Relaxed structures from a DFT study of the Si-terminated fluorite NiSi2(111) / 3.2 O atoms per nm² / Si-terminated fluorite NiSi2(111) junction

They can include metastable forms and reference structures, such as a clean host or a free molecule. Learned potentials proposed many of the starting structures, and made any amorphous part.

The stack (Ni39O2Si78), relaxed in r2SCAN under constraints:
119
Lattice="6.5966 0 0 -3.2983 9.5214 0 0 0 38" pbc="T T F"
Si 2.199 0 6.5
Si 5.497 1.904 6.5
Si 2.199 3.809 6.5
Si -1.099 5.713 6.5
Si 2.199 7.617 6.5
Ni 0 0 7.277
Ni 3.298 1.904 7.277
Ni 0 3.809 7.277
Ni 3.298 5.713 7.277
Ni 0 7.617 7.277
Si 4.398 0 8.055
Si 1.099 1.904 8.055
Si 4.398 3.809 8.055
Si 1.099 5.713 8.055
Si -2.199 7.617 8.055
Si 0 0 9.61
Si 3.298 1.904 9.61
Si 0 3.809 9.61
Si 3.298 5.713 9.61
Si 0 7.617 9.61
Ni 4.398 0 10.387
Ni 1.099 1.904 10.387
Ni 4.398 3.809 10.387
Ni 1.099 5.713 10.387
Ni -2.199 7.617 10.387
Si 2.199 0 11.165
Si 5.497 1.904 11.165
Si 2.199 3.809 11.165
Si -1.099 5.713 11.165
Si 2.199 7.617 11.165
Si 1.094 1.905 12.722
Si 4.379 3.812 12.721
Si 1.092 5.715 12.728
Si -2.19 7.609 12.726
Si 1.111 9.517 12.724
Ni 5.49 1.922 13.47
Ni 2.182 3.812 13.494
Ni -1.116 5.696 13.497
Ni 2.218 7.609 13.468
Ni -1.093 9.519 13.461
Si 0.019 7.606 14.241
Si 3.288 1.89 14.265
Si -0.019 3.822 14.311
Si 3.298 5.724 14.338
Si -3.295 9.519 14.263
Si 5.479 1.926 15.825
Si 2.176 3.788 15.844
Si -1.087 9.468 15.844
Si -1.131 5.75 15.903
Si 2.354 7.634 15.891
Ni -0.023 0.089 16.514
Ni 3.282 1.908 16.511
Ni 0.161 7.592 16.455
Ni -0.008 3.799 16.602
Ni 3.266 5.629 16.631
Si 1.064 5.709 17.346
Si 4.355 0.043 17.366
Si 1.152 1.9 17.386
Si 4.38 3.723 17.399
O -1.66 7.899 18.567
Si -2.702 9.187 18.608
Si -0.038 7.646 18.785
Si -0.055 3.639 18.93
Si 3.192 5.501 18.923
O 2.683 8.46 19.5
Ni 0.998 1.723 19.703
Ni 4.381 3.785 19.745
Ni 0.904 5.659 19.683
Ni 0.97 9.413 19.782
Si 5.374 1.818 20.432
Si 2.155 3.633 20.4
Si 2.497 7.153 20.498
Si 2.275 0.077 20.616
Si -1.2 5.674 20.55
Si -2.052 7.576 21.914
Si 1.085 1.832 22.009
Si 4.424 3.713 22.019
Si 1.087 5.591 22.016
Si 1.131 9.469 22.061
Ni 2.218 3.725 22.805
Ni 2.291 7.527 22.752
Ni 5.524 1.853 22.87
Ni -1.061 5.638 22.877
Ni -1.064 9.475 22.906
Si 3.329 1.855 23.611
Si 0.033 3.73 23.618
Si 3.336 5.626 23.605
Si 0.075 7.555 23.59
Si -3.267 9.456 23.608
Si 5.537 1.841 25.164
Si 2.239 3.745 25.164
Si -1.059 5.649 25.164
Si 2.239 7.553 25.164
Si -1.059 9.458 25.164
Ni 3.338 1.841 25.942
Ni 0.04 3.745 25.942
Ni 3.338 5.649 25.942
Ni 0.04 7.553 25.942
Ni -3.258 9.458 25.942
Si 1.14 1.841 26.719
Si 4.438 3.745 26.719
Si 1.14 5.649 26.719
Si -2.159 7.553 26.719
Si 1.14 9.458 26.719
Si 3.338 1.841 28.274
Si 0.04 3.745 28.274
Si 3.338 5.649 28.274
Si 0.04 7.553 28.274
Si -3.258 9.458 28.274
Ni 1.14 1.841 29.051
Ni 4.438 3.745 29.051
Ni 1.14 5.649 29.051
Ni -2.159 7.553 29.051
Ni 1.14 9.458 29.051
Si 5.537 1.841 29.829
Si 2.239 3.745 29.829
Si -1.059 5.649 29.829
Si 2.239 7.553 29.829
Si -1.059 9.458 29.829

The stack (Ni40O2Si80), relaxed in r2SCAN under constraints:
122
Lattice="6.5966 0 0 -3.2983 9.5214 0 0 0 38" pbc="T T F"
Si 2.199 0 6.5
Si 5.497 1.904 6.5
Si 2.199 3.809 6.5
Si -1.099 5.713 6.5
Si 2.199 7.617 6.5
Ni 0 0 7.277
Ni 3.298 1.904 7.277
Ni 0 3.809 7.277
Ni 3.298 5.713 7.277
Ni 0 7.617 7.277
Si 4.398 0 8.055
Si 1.099 1.904 8.055
Si 4.398 3.809 8.055
Si 1.099 5.713 8.055
Si -2.199 7.617 8.055
Si 0 0 9.61
Si 3.298 1.904 9.61
Si 0 3.809 9.61
Si 3.298 5.713 9.61
Si 0 7.617 9.61
Ni 4.398 0 10.387
Ni 1.099 1.904 10.387
Ni 4.398 3.809 10.387
Ni 1.099 5.713 10.387
Ni -2.199 7.617 10.387
Si 2.199 0 11.165
Si 5.497 1.904 11.165
Si 2.199 3.809 11.165
Si -1.099 5.713 11.165
Si 2.199 7.617 11.165
Si 4.36 0.027 12.716
Si 1.075 1.877 12.722
Si 4.401 3.792 12.729
Si 1.107 5.709 12.704
Si -2.198 7.622 12.722
Ni 2.169 7.666 13.431
Ni 2.188 3.768 13.469
Ni -1.061 5.703 13.492
Ni 5.475 1.892 13.554
Ni -1.13 9.511 13.558
Si 3.276 5.736 14.111
Si 0.013 3.779 14.319
Si 0.011 7.621 14.32
Si 3.277 1.878 14.359
Si 3.276 9.508 14.354
Si 2.196 3.765 15.801
Si -1.028 5.695 15.809
Si 2.18 7.657 15.76
Si 5.528 1.827 15.919
Si -1.101 9.477 15.928
Ni 3.369 5.784 16.271
Ni 3.324 1.829 16.741
Ni 0.049 3.733 16.724
Ni 0.028 7.585 16.677
Ni 3.299 9.49 16.727
Si 4.383 3.827 17.016
Si -2.16 7.581 17.432
Si 1.133 1.817 17.563
Si 1.121 9.421 17.556
Si 0.684 5.625 17.749
O 2.322 5.883 17.911
O 4.141 4.476 18.52
Si 3.339 1.652 19.137
Si -0.066 7.431 19.136
Si 3.286 9.307 19.08
Si 0.05 3.522 19.201
Si 3.164 5.566 19.349
Ni 1.143 1.623 19.928
Ni -2.236 7.388 19.901
Ni 1.104 9.25 19.919
Ni 4.465 3.443 20.148
Ni 0.945 5.454 20.148
Si 5.538 1.586 20.736
Si -1.095 9.276 20.716
Si 2.177 3.561 20.769
Si 2.142 7.392 20.768
Si -1.197 5.478 20.892
Si 1.083 1.646 22.277
Si -2.236 7.382 22.294
Si 1.077 9.273 22.276
Si 4.372 3.558 22.384
Si 1.023 5.466 22.399
Ni 5.486 1.637 23.096
Ni 2.153 3.55 23.108
Ni 2.171 7.375 23.103
Ni -1.115 9.269 23.075
Ni -1.167 5.484 23.186
Si 3.275 1.646 23.879
Si -0.04 3.551 23.892
Si 3.241 5.462 23.902
Si -0.029 7.38 23.898
Si 3.286 9.268 23.887
Si 5.463 1.649 25.447
Si 2.165 3.553 25.447
Si -1.133 5.457 25.447
Si 2.165 7.361 25.447
Si -1.133 9.266 25.447
Ni 3.264 1.649 26.224
Ni -0.034 3.553 26.224
Ni 3.264 5.457 26.224
Ni -0.034 7.361 26.224
Ni 3.264 9.266 26.224
Si 1.065 1.649 27.001
Si 4.364 3.553 27.001
Si 1.065 5.457 27.001
Si -2.233 7.361 27.001
Si 1.065 9.266 27.001
Si 3.264 1.649 28.556
Si -0.034 3.553 28.556
Si 3.264 5.457 28.556
Si -0.034 7.361 28.556
Si 3.264 9.266 28.556
Ni 1.065 1.649 29.334
Ni 4.364 3.553 29.334
Ni 1.065 5.457 29.334
Ni -2.233 7.361 29.334
Ni 1.065 9.266 29.334
Si 5.463 1.649 30.111
Si 2.165 3.553 30.111
Si -1.133 5.457 30.111
Si 2.165 7.361 30.111
Si -1.133 9.266 30.111

The stack (Ni39O2Si78), relaxed in r2SCAN under constraints:
119
Lattice="6.5966 0 0 -3.2983 9.5214 0 0 0 38" pbc="T T F"
Si 2.199 0 6.5
Si 5.497 1.904 6.5
Si 2.199 3.809 6.5
Si -1.099 5.713 6.5
Si 2.199 7.617 6.5
Ni 0 0 7.277
Ni 3.298 1.904 7.277
Ni 0 3.809 7.277
Ni 3.298 5.713 7.277
Ni 0 7.617 7.277
Si 4.398 0 8.055
Si 1.099 1.904 8.055
Si 4.398 3.809 8.055
Si 1.099 5.713 8.055
Si -2.199 7.617 8.055
Si 0 0 9.61
Si 3.298 1.904 9.61
Si 0 3.809 9.61
Si 3.298 5.713 9.61
Si 0 7.617 9.61
Ni 4.398 0 10.387
Ni 1.099 1.904 10.387
Ni 4.398 3.809 10.387
Ni 1.099 5.713 10.387
Ni -2.199 7.617 10.387
Si 2.199 0 11.165
Si 5.497 1.904 11.165
Si 2.199 3.809 11.165
Si -1.099 5.713 11.165
Si 2.199 7.617 11.165
Si 4.399 0.001 12.728
Si 1.095 1.913 12.728
Si 4.399 3.802 12.724
Si 1.111 5.711 12.725
Si -2.194 7.611 12.711
Ni 2.183 0.001 13.482
Ni 5.499 1.899 13.511
Ni 2.207 3.817 13.503
Ni -1.098 5.703 13.453
Ni 2.218 7.619 13.47
Si 0.014 7.602 14.242
Si 3.284 1.91 14.278
Si 0.003 3.818 14.307
Si 3.317 5.723 14.318
Si 3.292 9.505 14.317
Si 2.164 0.024 15.832
Si -1.041 5.741 15.816
Si 5.486 1.899 15.873
Si 2.18 3.876 15.89
Si 2.21 7.592 15.855
Ni -0.007 7.694 16.445
Ni 0.003 0 16.624
Ni 3.267 1.864 16.552
Ni -0.025 3.804 16.597
Ni 3.379 5.747 16.605
Si 4.352 3.773 17.323
Si 1.077 1.942 17.424
Si -2.039 7.613 17.418
Si 1.072 9.429 17.419
Si 0.339 5.064 18.401
Si 2.577 6.292 18.636
Si 0.037 0.029 18.943
Si 3.455 2.067 18.88
Ni 0.312 7.352 18.924
O 1.959 4.775 19.301
Ni 4.422 0.152 19.715
Ni 1.234 1.806 19.733
O -0.657 4.604 19.667
Ni -2.364 7.56 19.717
Si 5.577 2.008 20.388
Si -1.067 9.382 20.388
Si 2.393 3.617 20.476
Si -0.865 6.055 20.475
Si 2.031 7.744 20.481
Si 4.282 3.924 21.949
Si 4.317 0.161 22.003
Si 1.017 1.998 21.991
Si -2.322 7.743 22.014
Si 0.998 5.887 22.067
Ni 2.112 0.105 22.794
Ni 5.404 2.053 22.769
Ni 2.057 3.965 22.767
Ni -1.234 5.825 22.77
Ni 2.086 7.775 22.809
Si 6.497 0.139 23.549
Si 3.197 2.047 23.531
Si -0.102 3.935 23.565
Si 3.196 5.839 23.561
Si -0.109 7.734 23.571
Si 2.093 0.117 25.109
Si 5.392 2.021 25.109
Si 2.093 3.925 25.109
Si -1.205 5.83 25.109
Si 2.093 7.734 25.109
Ni 6.491 0.117 25.887
Ni 3.193 2.021 25.887
Ni -0.105 3.925 25.887
Ni 3.193 5.83 25.887
Ni -0.105 7.734 25.887
Si 4.292 0.117 26.664
Si 0.994 2.021 26.664
Si 4.292 3.925 26.664
Si 0.994 5.83 26.664
Si -2.304 7.734 26.664
Si 6.491 0.117 28.219
Si 3.193 2.021 28.219
Si -0.105 3.925 28.219
Si 3.193 5.83 28.219
Si -0.105 7.734 28.219
Ni 4.292 0.117 28.996
Ni 0.994 2.021 28.996
Ni 4.292 3.925 28.996
Ni 0.994 5.83 28.996
Ni -2.304 7.734 28.996
Si 2.093 0.117 29.774
Si 5.392 2.021 29.774
Si 2.093 3.925 29.774
Si -1.205 5.83 29.774
Si 2.093 7.734 29.774

The stack (Ni40O2Si80), relaxed in r2SCAN under constraints:
122
Lattice="6.5966 0 0 -3.2983 9.5214 0 0 0 38" pbc="T T F"
Si 2.199 0 6.5
Si 5.497 1.904 6.5
Si 2.199 3.809 6.5
Si -1.099 5.713 6.5
Si 2.199 7.617 6.5
Ni 0 0 7.277
Ni 3.298 1.904 7.277
Ni 0 3.809 7.277
Ni 3.298 5.713 7.277
Ni 0 7.617 7.277
Si 4.398 0 8.055
Si 1.099 1.904 8.055
Si 4.398 3.809 8.055
Si 1.099 5.713 8.055
Si -2.199 7.617 8.055
Si 0 0 9.61
Si 3.298 1.904 9.61
Si 0 3.809 9.61
Si 3.298 5.713 9.61
Si 0 7.617 9.61
Ni 4.398 0 10.387
Ni 1.099 1.904 10.387
Ni 4.398 3.809 10.387
Ni 1.099 5.713 10.387
Ni -2.199 7.617 10.387
Si 2.199 0 11.165
Si 5.497 1.904 11.165
Si 2.199 3.809 11.165
Si -1.099 5.713 11.165
Si 2.199 7.617 11.165
Si 4.389 0.02 12.735
Si 1.089 1.881 12.7
Si 4.406 3.814 12.714
Si 1.125 5.728 12.699
Si -2.198 7.624 12.727
Ni 2.171 3.758 13.439
Ni 5.5 1.934 13.51
Ni -1.024 5.715 13.465
Ni -1.126 9.509 13.531
Ni 2.193 7.673 13.568
Si 3.3 5.679 14.108
Si 3.311 1.886 14.279
Si 0.015 3.803 14.343
Si -0.009 7.633 14.349
Si 0.012 0.091 14.387
Si 2.12 3.615 15.766
Si -0.823 5.691 15.805
Si 2.198 0.024 15.887
Si 5.513 2.02 15.876
Si 2.114 8.029 15.885
Ni 3.34 1.828 16.529
Si 3.565 5.313 16.52
O 3.429 7.117 16.567
Ni 0.04 0.303 16.775
Ni 0.081 3.787 16.771
Ni 0.05 7.654 16.77
Si 4.379 0.155 17.644
Si -2.081 8.007 17.598
Si 1.315 2.01 17.683
Si 4.462 3.475 17.755
Si 0.759 5.701 17.776
O 2.465 5.55 17.926
Si 6.519 0.066 19.11
Ni 3.263 1.912 19.061
Si -0.067 3.801 19.173
Si -0.043 7.604 19.172
Si 3.153 5.719 19.5
Ni -2.261 7.65 19.847
Ni 0.891 1.915 19.992
Ni 4.368 3.939 20.044
Ni 1.091 9.392 19.954
Ni 0.918 5.699 20.134
Si 2.177 0.118 20.605
Si 5.268 1.903 20.642
Si 2.151 3.697 20.664
Si 2.138 7.606 20.739
Si -1.201 5.775 20.81
Si -2.271 7.663 22.22
Si 4.317 0.002 22.254
Si 0.976 1.909 22.262
Si 4.313 3.821 22.312
Si 0.984 5.706 22.367
Ni 2.119 0.013 23.021
Ni 5.386 1.904 23.06
Ni 2.106 3.804 23.053
Ni -1.219 5.753 23.118
Ni 2.134 7.621 23.059
Si 6.514 0.016 23.821
Si 3.196 1.906 23.826
Si -0.104 3.808 23.82
Si 3.198 5.715 23.847
Si -0.079 7.644 23.832
Si 2.106 0.007 25.386
Si 5.404 1.912 25.386
Si 2.106 3.816 25.386
Si -1.192 5.72 25.386
Si 2.106 7.625 25.386
Ni 6.504 0.007 26.164
Ni 3.206 1.912 26.164
Ni -0.093 3.816 26.164
Ni 3.206 5.72 26.164
Ni -0.093 7.625 26.164
Si 4.305 0.007 26.941
Si 1.007 1.912 26.941
Si 4.305 3.816 26.941
Si 1.007 5.72 26.941
Si -2.292 7.625 26.941
Si 6.504 0.007 28.496
Si 3.206 1.912 28.496
Si -0.093 3.816 28.496
Si 3.206 5.72 28.496
Si -0.093 7.625 28.496
Ni 4.305 0.007 29.273
Ni 1.007 1.912 29.273
Ni 4.305 3.816 29.273
Ni 1.007 5.72 29.273
Ni -2.292 7.625 29.273
Si 2.106 0.007 30.051
Si 5.404 1.912 30.051
Si 2.106 3.816 30.051
Si -1.192 5.72 30.051
Si 2.106 7.625 30.051

The stack (Ni40O2Si80), relaxed in r2SCAN under constraints:
122
Lattice="6.5966 0 0 -3.2983 9.5214 0 0 0 38" pbc="T T F"
Si 2.199 0 6.5
Si 5.497 1.904 6.5
Si 2.199 3.809 6.5
Si -1.099 5.713 6.5
Si 2.199 7.617 6.5
Ni 0 0 7.277
Ni 3.298 1.904 7.277
Ni 0 3.809 7.277
Ni 3.298 5.713 7.277
Ni 0 7.617 7.277
Si 4.398 0 8.055
Si 1.099 1.904 8.055
Si 4.398 3.809 8.055
Si 1.099 5.713 8.055
Si -2.199 7.617 8.055
Si 0 0 9.61
Si 3.298 1.904 9.61
Si 0 3.809 9.61
Si 3.298 5.713 9.61
Si 0 7.617 9.61
Ni 4.398 0 10.387
Ni 1.099 1.904 10.387
Ni 4.398 3.809 10.387
Ni 1.099 5.713 10.387
Ni -2.199 7.617 10.387
Si 2.199 0 11.165
Si 5.497 1.904 11.165
Si 2.199 3.809 11.165
Si -1.099 5.713 11.165
Si 2.199 7.617 11.165
Si 4.413 0.001 12.738
Si 1.104 1.905 12.734
Si 4.403 3.788 12.738
Si 1.102 5.712 12.723
Si -2.197 7.613 12.721
Ni -1.101 5.697 13.436
Ni 5.522 1.886 13.538
Ni 2.198 3.817 13.48
Ni 2.206 7.612 13.472
Ni -1.092 9.514 13.456
Si 3.289 1.904 14.237
Si 0.003 7.604 14.246
Si 0.01 3.825 14.297
Si 3.309 5.716 14.297
Si -3.274 9.49 14.328
Si 2.184 0.013 15.847
Si -1.099 5.704 15.783
Si 2.2 3.879 15.914
Si 2.222 7.603 15.871
Si 5.535 1.967 15.979
Ni 3.285 1.973 16.451
Ni -0.029 7.58 16.468
Ni 0.018 0.038 16.585
Ni 0.012 3.897 16.564
Ni 3.348 5.745 16.569
Si 4.344 0.005 17.067
Si 1.114 2.015 17.418
Si 4.389 3.828 17.393
Si 1.148 5.798 17.434
Si -1.78 6.978 17.928
O -2.619 8.411 18.357
O 4.245 0.109 18.66
Si 0.892 2.286 19.849
Si 4.17 4.162 19.77
Si 0.941 6.176 19.812
Si -2.523 8.229 20.032
Si 4.16 0.448 20.224
Ni -1.37 6.221 20.397
Ni 1.985 4.24 20.669
Ni 5.289 2.378 20.798
Ni 1.959 0.464 20.912
Ni 1.96 8.021 20.911
Si -0.229 4.317 21.251
Si 3.091 6.116 21.323
Si 3.06 2.392 21.391
Si -0.265 8.027 21.367
Si 6.354 0.484 21.455
Si -1.329 6.144 22.82
Si 1.978 4.254 22.945
Si 5.273 2.372 23.031
Si 1.966 0.445 23.11
Si 1.974 8.041 23.105
Ni -0.221 4.294 23.731
Ni 6.353 0.451 23.829
Ni 3.073 2.367 23.803
Ni 3.113 6.129 23.757
Ni -0.249 8.018 23.78
Si 4.152 0.44 24.528
Si 0.866 2.381 24.524
Si 4.192 4.256 24.538
Si 0.894 6.146 24.529
Si -2.427 8.045 24.541
Si 6.376 0.448 26.097
Si 3.078 2.352 26.097
Si -0.22 4.257 26.097
Si 3.078 6.161 26.097
Si -0.22 8.065 26.097
Ni 4.177 0.448 26.874
Ni 0.879 2.352 26.874
Ni 4.177 4.257 26.874
Ni 0.879 6.161 26.874
Ni -2.419 8.065 26.874
Si 1.978 0.448 27.651
Si 5.277 2.352 27.651
Si 1.978 4.257 27.651
Si -1.32 6.161 27.651
Si 1.978 8.065 27.651
Si 4.177 0.448 29.206
Si 0.879 2.352 29.206
Si 4.177 4.257 29.206
Si 0.879 6.161 29.206
Si -2.419 8.065 29.206
Ni 1.978 0.448 29.984
Ni 5.277 2.352 29.984
Ni 1.978 4.257 29.984
Ni -1.32 6.161 29.984
Ni 1.978 8.065 29.984
Si 6.376 0.448 30.761
Si 3.078 2.352 30.761
Si -0.22 4.257 30.761
Si 3.078 6.161 30.761
Si -0.22 8.065 30.761

One of the parted halves (Ni20OSi41), relaxed in r2SCAN with the first 30 atoms held:
62
Lattice="6.5966 0 0 -3.2983 9.5214 0 0 0 38" pbc="T T F"
Si 2.199 0 6.5
Si 5.497 1.904 6.5
Si 2.199 3.809 6.5
Si -1.099 5.713 6.5
Si 2.199 7.617 6.5
Ni 0 0 7.277
Ni 3.298 1.904 7.277
Ni 0 3.809 7.277
Ni 3.298 5.713 7.277
Ni 0 7.617 7.277
Si 4.398 0 8.055
Si 1.099 1.904 8.055
Si 4.398 3.809 8.055
Si 1.099 5.713 8.055
Si -2.199 7.617 8.055
Si 0 0 9.61
Si 3.298 1.904 9.61
Si 0 3.809 9.61
Si 3.298 5.713 9.61
Si 0 7.617 9.61
Ni 4.398 0 10.387
Ni 1.099 1.904 10.387
Ni 4.398 3.809 10.387
Ni 1.099 5.713 10.387
Ni -2.199 7.617 10.387
Si 2.199 0 11.165
Si 5.497 1.904 11.165
Si 2.199 3.809 11.165
Si -1.099 5.713 11.165
Si 2.199 7.617 11.165
Si 1.104 1.907 12.718
Si 4.403 3.819 12.734
Si 1.096 5.728 12.723
Si -2.203 7.607 12.718
Si 1.105 9.518 12.732
Ni 5.52 1.908 13.468
Ni 2.186 3.833 13.474
Ni -1.096 5.719 13.503
Ni 2.204 7.62 13.502
Ni -1.115 9.5 13.471
Si 3.298 1.904 14.17
Si 6.592 0.004 14.319
Si -0.004 3.814 14.317
Si 3.304 5.714 14.312
Si 0.006 7.619 14.312
Si 5.496 1.907 15.869
Si 2.189 3.826 15.863
Si -1.073 5.736 15.906
Si 2.219 7.621 15.896
Si -1.116 9.513 15.85
Ni 3.286 1.901 16.361
Ni 0 0.021 16.618
Ni -0.005 3.81 16.606
Ni 3.323 5.707 16.591
Ni 0.022 7.649 16.599
Si 1.106 5.713 17.327
Si -2.19 7.628 17.328
Si 4.377 0.082 17.391
Si 1.161 1.928 17.395
Si 4.369 3.756 17.373
Si 3.171 1.722 18.777
O 4.024 3.196 18.908

One of the parted halves (Ni21OSi41), relaxed in r2SCAN with the first 30 atoms held:
63
Lattice="6.5966 0 0 -3.2983 9.5214 0 0 0 38" pbc="T T F"
Si 5.505 1.903 26.668
Si 2.207 3.807 26.668
Si -1.092 5.711 26.668
Si 2.207 7.616 26.668
Si -1.092 9.52 26.668
Ni 1.107 1.903 27.445
Ni 4.406 3.807 27.445
Ni 1.107 5.711 27.445
Ni -2.191 7.616 27.445
Ni 1.107 9.52 27.445
Si 3.306 1.903 28.223
Si 0.008 3.807 28.223
Si 3.306 5.711 28.223
Si 0.008 7.616 28.223
Si -3.29 9.52 28.223
Si 1.107 1.903 29.777
Si 4.406 3.807 29.777
Si 1.107 5.711 29.777
Si -2.191 7.616 29.777
Si 1.107 9.52 29.777
Ni 3.306 1.903 30.555
Ni 0.008 3.807 30.555
Ni 3.306 5.711 30.555
Ni 0.008 7.616 30.555
Ni -3.29 9.52 30.555
Si 5.505 1.903 31.332
Si 2.207 3.807 31.332
Si -1.092 5.711 31.332
Si 2.207 7.616 31.332
Si -1.092 9.52 31.332
Si 0.357 3.418 18.705
O 5.303 3.717 18.777
Ni 2.172 3.877 19.942
Si 4.491 3.8 20.245
Si 1.043 1.841 20.424
Si 4.392 0.016 20.509
Si 1.096 5.751 20.515
Si -2.193 7.604 20.511
Ni 3.283 1.935 21.186
Ni 3.336 5.704 21.248
Ni 0.011 7.629 21.223
Ni 3.288 9.507 21.242
Ni 0.037 3.814 21.383
Si 2.203 0.009 21.917
Si 5.486 1.921 21.923
Si -1.084 5.708 21.938
Si 2.212 7.61 21.947
Si 2.208 3.813 22.155
Si 0.004 -0.001 23.524
Si 3.309 1.916 23.495
Si 3.322 5.699 23.531
Si 0.014 7.61 23.518
Si 0.017 3.806 23.606
Ni 2.214 0.009 24.304
Ni 5.492 1.897 24.328
Ni -1.089 5.717 24.34
Ni 2.217 7.607 24.324
Ni 2.219 3.806 24.416
Si 1.102 1.89 25.108
Si 4.416 3.807 25.124
Si 1.108 5.723 25.116
Si -2.183 7.627 25.1
Si 1.108 9.512 25.102

One of the parted halves (Ni20Si41), relaxed in r2SCAN with the first 30 atoms held:
61
Lattice="6.5966 0 0 -3.2983 9.5214 0 0 0 38" pbc="T T F"
Si 2.199 0 6.5
Si 5.497 1.904 6.5
Si 2.199 3.809 6.5
Si -1.099 5.713 6.5
Si 2.199 7.617 6.5
Ni 0 0 7.277
Ni 3.298 1.904 7.277
Ni 0 3.809 7.277
Ni 3.298 5.713 7.277
Ni 0 7.617 7.277
Si 4.398 0 8.055
Si 1.099 1.904 8.055
Si 4.398 3.809 8.055
Si 1.099 5.713 8.055
Si -2.199 7.617 8.055
Si 0 0 9.61
Si 3.298 1.904 9.61
Si 0 3.809 9.61
Si 3.298 5.713 9.61
Si 0 7.617 9.61
Ni 4.398 0 10.387
Ni 1.099 1.904 10.387
Ni 4.398 3.809 10.387
Ni 1.099 5.713 10.387
Ni -2.199 7.617 10.387
Si 2.199 0 11.165
Si 5.497 1.904 11.165
Si 2.199 3.809 11.165
Si -1.099 5.713 11.165
Si 2.199 7.617 11.165
Si 1.107 1.906 12.719
Si 4.405 3.819 12.733
Si 1.094 5.73 12.723
Si -2.204 7.604 12.723
Si 1.107 9.515 12.732
Ni 5.525 1.906 13.461
Ni 2.186 3.837 13.47
Ni -1.097 5.715 13.506
Ni 2.202 7.62 13.506
Ni -1.111 9.498 13.471
Si 3.305 1.906 14.157
Si 0.001 0.005 14.331
Si 0.001 3.808 14.33
Si 3.3 5.717 14.327
Si 0.002 7.617 14.327
Si 5.516 1.911 15.866
Si 2.193 3.826 15.858
Si -1.077 5.722 15.908
Si 2.221 7.622 15.908
Si -1.105 9.518 15.858
Ni 3.302 1.911 16.326
Ni 0.006 0.019 16.626
Ni 0.005 3.802 16.625
Ni 3.321 5.702 16.612
Ni 0.023 7.641 16.612
Si 1.109 5.706 17.329
Si -2.189 7.632 17.329
Si 4.354 0.111 17.426
Si 1.215 1.908 17.441
Si 4.354 3.705 17.426
Si 3.295 1.909 18.772

One of the parted halves (Ni21O2Si41), relaxed in r2SCAN with the first 30 atoms held:
64
Lattice="6.5966 0 0 -3.2983 9.5214 0 0 0 38" pbc="T T F"
Si 5.505 1.903 26.668
Si 2.207 3.807 26.668
Si -1.092 5.711 26.668
Si 2.207 7.616 26.668
Si -1.092 9.52 26.668
Ni 1.107 1.903 27.445
Ni 4.406 3.807 27.445
Ni 1.107 5.711 27.445
Ni -2.191 7.616 27.445
Ni 1.107 9.52 27.445
Si 3.306 1.903 28.223
Si 0.008 3.807 28.223
Si 3.306 5.711 28.223
Si 0.008 7.616 28.223
Si -3.29 9.52 28.223
Si 1.107 1.903 29.777
Si 4.406 3.807 29.777
Si 1.107 5.711 29.777
Si -2.191 7.616 29.777
Si 1.107 9.52 29.777
Ni 3.306 1.903 30.555
Ni 0.008 3.807 30.555
Ni 3.306 5.711 30.555
Ni 0.008 7.616 30.555
Ni -3.29 9.52 30.555
Si 5.505 1.903 31.332
Si 2.207 3.807 31.332
Si -1.092 5.711 31.332
Si 2.207 7.616 31.332
Si -1.092 9.52 31.332
O 3.426 7.265 18.908
O -1.192 4.788 18.992
Si 2.358 6.143 19.488
Si 0.163 5.396 19.781
Ni 2.18 3.976 20.003
Si 4.51 4.032 20.256
Si 4.431 0.019 20.433
Si -2.312 7.614 20.377
Si 1.121 1.924 20.468
Ni -0.035 7.56 20.995
Ni 3.362 1.982 21.149
Ni 0.036 0.025 21.232
Ni 0.051 3.776 21.386
Ni 3.35 5.715 21.449
Si 2.26 0.03 21.841
Si 5.521 1.914 21.925
Si 2.17 7.63 21.898
Si -1.072 5.716 21.995
Si 2.222 3.832 22.199
Si 0.007 7.612 23.389
Si 0.01 0.014 23.501
Si 3.329 1.931 23.473
Si 0.02 3.809 23.611
Si 3.295 5.698 23.657
Ni 2.236 0.004 24.257
Ni 5.5 1.905 24.337
Ni 2.182 7.642 24.308
Ni -1.073 5.735 24.357
Ni 2.202 3.779 24.451
Si 4.403 0.007 25.108
Si 1.106 1.868 25.109
Si 4.421 3.808 25.117
Si 1.108 5.735 25.119
Si -2.189 7.648 25.079

One of the parted halves (Ni21OSi41), relaxed in r2SCAN with the first 30 atoms held:
63
Lattice="6.5966 0 0 -3.2983 9.5214 0 0 0 38" pbc="T T F"
Si 2.199 0 6.5
Si 5.497 1.904 6.5
Si 2.199 3.809 6.5
Si -1.099 5.713 6.5
Si 2.199 7.617 6.5
Ni 0 0 7.277
Ni 3.298 1.904 7.277
Ni 0 3.809 7.277
Ni 3.298 5.713 7.277
Ni 0 7.617 7.277
Si 4.398 0 8.055
Si 1.099 1.904 8.055
Si 4.398 3.809 8.055
Si 1.099 5.713 8.055
Si -2.199 7.617 8.055
Si 0 0 9.61
Si 3.298 1.904 9.61
Si 0 3.809 9.61
Si 3.298 5.713 9.61
Si 0 7.617 9.61
Ni 4.398 0 10.387
Ni 1.099 1.904 10.387
Ni 4.398 3.809 10.387
Ni 1.099 5.713 10.387
Ni -2.199 7.617 10.387
Si 2.199 0 11.165
Si 5.497 1.904 11.165
Si 2.199 3.809 11.165
Si -1.099 5.713 11.165
Si 2.199 7.617 11.165
Si 1.108 1.887 12.716
Si 4.41 3.816 12.72
Si 1.087 5.734 12.717
Si -2.202 7.604 12.729
Si 1.107 9.508 12.736
Ni 2.188 3.832 13.419
Ni 5.526 1.905 13.471
Ni -1.099 5.711 13.519
Ni 2.198 7.612 13.52
Ni -1.103 9.483 13.504
Si 3.306 1.906 14.167
Si -0.001 3.81 14.343
Si 3.307 5.714 14.347
Si 3.294 9.517 14.346
Si 0.003 7.603 14.397
Si 2.204 3.796 15.674
Si 2.193 0 15.895
Si 5.517 1.926 15.864
Si -1.08 5.72 15.919
Si 2.195 7.603 15.907
Ni 3.298 1.931 16.347
Ni 0.013 3.829 16.649
Ni 3.302 5.706 16.636
Ni 6.578 0.019 16.651
Ni -0.011 7.683 16.698
Si 4.361 0.149 17.422
Si -2.258 7.629 17.36
Si 1.171 1.813 17.489
Si 4.485 3.682 17.531
Si 1.145 5.648 17.646
Ni 2.259 3.749 17.859
O 0.466 6.815 18.48
Si 3.342 1.841 18.855
